Relaxed structures from a DFT study of C substituting for Si at the Σ3 (112)[1-10] symmetric tilt grain boundary in fluorite CoSi2

They can include metastable forms and reference structures, such as a clean host or a free molecule. Learned potentials proposed many of the starting structures, and made any amorphous part.

A bicrystal and its third vector (CCo66Si131), relaxed in r2SCAN:
198
Lattice="11.276 0 0.0001 0 9.2068 -0.0139 0.0002 -0.0365 24.0853" pbc="T T T"
Si 2.817 0.853 0.011
Si 6.582 0.862 0.01
Si 10.329 0.862 0.01
Si 0.936 2.671 0.975
Si 4.698 2.671 0.975
Si 8.455 2.667 0.973
Co 0.938 4.948 1.139
Co 4.697 4.948 1.139
Co 8.455 4.943 1.141
Si 0.934 7.261 1.167
Si 4.7 7.261 1.167
Si 8.455 7.258 1.163
Co 2.817 1.857 2.011
Co 6.578 1.859 2.014
Co 10.332 1.859 2.014
Si 2.817 8.726 2.093
Si 6.577 8.727 2.088
Si 10.333 8.727 2.088
Si 2.817 4.181 2.204
Si 6.576 4.182 2.204
Si 10.335 4.181 2.204
Si 0.936 1.14 3.203
Si 4.698 1.14 3.203
Si 8.455 1.14 3.218
Co 0.935 8.059 3.24
Co 4.699 8.059 3.24
Co 8.455 8.059 3.238
Si 0.937 5.722 3.262
Si 4.697 5.722 3.262
Si 8.455 5.722 3.262
Si 2.817 2.629 4.262
Si 6.581 2.629 4.268
Si 10.329 2.629 4.268
Co 2.817 4.948 4.336
Co 6.578 4.946 4.338
Co 10.333 4.946 4.338
Si 2.817 7.26 4.33
Si 6.578 7.258 4.334
Si 10.333 7.258 4.334
Co 0.932 1.889 5.365
Co 4.702 1.889 5.365
Co 8.455 1.888 5.394
Si 0.936 4.184 5.407
Si 4.699 4.184 5.407
Si 8.455 4.181 5.411
Si 0.934 8.794 5.41
Si 4.701 8.794 5.41
Si 8.455 8.792 5.41
Si 2.817 1.126 6.455
Si 6.571 1.129 6.493
Si 10.339 1.129 6.494
Si 2.817 5.73 6.49
Si 6.576 5.726 6.499
Si 10.334 5.726 6.499
Co 2.817 8.029 6.493
Co 6.578 8.029 6.498
Co 10.332 8.029 6.498
Si 0.93 2.638 7.555
Si 4.704 2.638 7.555
Si 8.455 2.628 7.594
Co 8.455 4.943 7.574
Co 0.939 4.952 7.575
Co 4.695 4.952 7.575
Si 8.455 7.249 7.576
Si 0.938 7.259 7.571
Si 4.696 7.259 7.572
Co 2.817 1.894 8.628
Si 2.817 4.2 8.633
Si 6.578 4.178 8.637
Si 10.332 4.178 8.637
Si 2.817 8.798 8.632
Si 6.575 8.782 8.646
Si 10.335 8.782 8.646
Co 6.557 1.865 8.713
Co 10.353 1.865 8.713
Si 8.455 1.085 9.748
Si 0.938 5.682 9.713
Si 4.696 5.683 9.713
Si 8.455 5.672 9.718
Si 0.972 1.104 9.801
Si 4.662 1.105 9.802
Co 0.931 8.029 9.777
Co 4.703 8.029 9.777
Co 8.455 8.009 9.787
Si 2.816 2.638 10.702
Si 2.817 7.187 10.656
Si 6.557 7.2 10.698
Si 10.352 7.2 10.697
Si 10.316 2.549 10.837
Si 6.596 2.55 10.835
Co 6.55 4.898 10.828
Co 10.359 4.898 10.828
Co 2.818 4.937 10.872
Si 0.922 3.972 11.819
Si 4.712 3.968 11.821
Si 8.456 4.069 11.771
Co 8.453 1.699 12.028
Si 8.454 8.416 11.997
Si 1.152 8.459 11.991
Si 4.478 8.459 11.992
Co 1.398 1.631 12.207
Co 4.229 1.629 12.21
Si 2.818 6.262 12.946
Si 6.574 6.47 12.999
Si 10.337 6.472 12.998
Co 2.816 3.687 13.051
Co 6.599 4.163 13.143
Co 10.312 4.165 13.143
Si 6.396 1.867 13.211
Si 10.51 1.868 13.213
C 2.813 1.851 13.598
Co 0.985 7.242 13.972
Co 4.65 7.241 13.972
Co 8.455 7.331 13.999
Si 8.455 0.447 14.135
Si 0.993 0.361 14.198
Si 4.642 0.359 14.2
Si 0.957 4.916 14.194
Si 4.678 4.914 14.194
Si 8.455 5.004 14.22
Si 2.817 7.985 15.215
Si 6.55 7.99 15.174
Si 10.36 7.99 15.174
Co 2.817 1.076 15.312
Co 6.553 1.068 15.268
Co 10.358 1.068 15.269
Si 2.817 3.357 15.297
Si 6.579 3.41 15.278
Si 10.332 3.41 15.278
Si 0.946 6.493 16.249
Si 4.689 6.492 16.249
Si 8.455 6.516 16.249
Co 0.952 4.179 16.326
Co 4.683 4.178 16.326
Co 8.455 4.189 16.343
Si 0.933 1.868 16.403
Si 4.701 1.868 16.403
Si 8.455 1.871 16.358
Co 6.568 7.239 17.341
Co 10.343 7.239 17.341
Si 6.574 0.336 17.442
Si 10.337 0.337 17.442
Si 2.818 4.93 17.437
Si 6.566 4.936 17.423
Si 10.345 4.936 17.423
Co 2.818 7.228 17.364
Si 2.817 0.325 17.473
Si 8.455 8.004 18.439
Co 8.455 1.106 18.53
Si 0.94 3.412 18.511
Si 4.696 3.412 18.511
Si 8.455 3.409 18.511
Si 0.937 8.003 18.454
Si 4.698 8.003 18.454
Co 0.934 1.103 18.555
Co 4.701 1.103 18.555
Si 2.818 6.464 19.541
Si 6.574 6.469 19.525
Si 10.337 6.469 19.525
Si 2.818 1.87 19.638
Si 6.579 1.872 19.629
Si 10.332 1.872 19.629
Co 2.818 4.159 19.617
Co 6.575 4.163 19.607
Co 10.336 4.163 19.607
Co 0.937 7.239 20.622
Co 4.698 7.239 20.622
Co 8.456 7.242 20.606
Si 0.937 0.343 20.685
Si 4.698 0.343 20.685
Si 8.456 0.347 20.671
Si 0.938 4.948 20.675
Si 4.698 4.948 20.675
Si 8.456 4.951 20.667
Si 6.579 8.011 21.641
Si 10.332 8.011 21.641
Si 2.818 8.01 21.65
Si 2.818 3.488 21.778
Si 6.577 3.49 21.771
Si 10.334 3.49 21.771
Co 2.818 1.082 21.872
Co 6.579 1.084 21.867
Co 10.333 1.084 21.867
Si 0.936 1.973 22.717
Si 4.699 1.973 22.717
Si 8.456 1.978 22.715
Si 0.936 6.629 22.796
Si 4.699 6.629 22.796
Si 8.456 6.636 22.787
Co 0.936 4.259 22.892
Co 4.699 4.259 22.893
Co 8.456 4.266 22.886
Si 2.818 5.243 23.928
Si 6.58 5.25 23.932
Si 10.332 5.25 23.932
Co 2.818 7.628 23.939
Co 6.578 7.639 23.933
Co 10.334 7.639 23.933
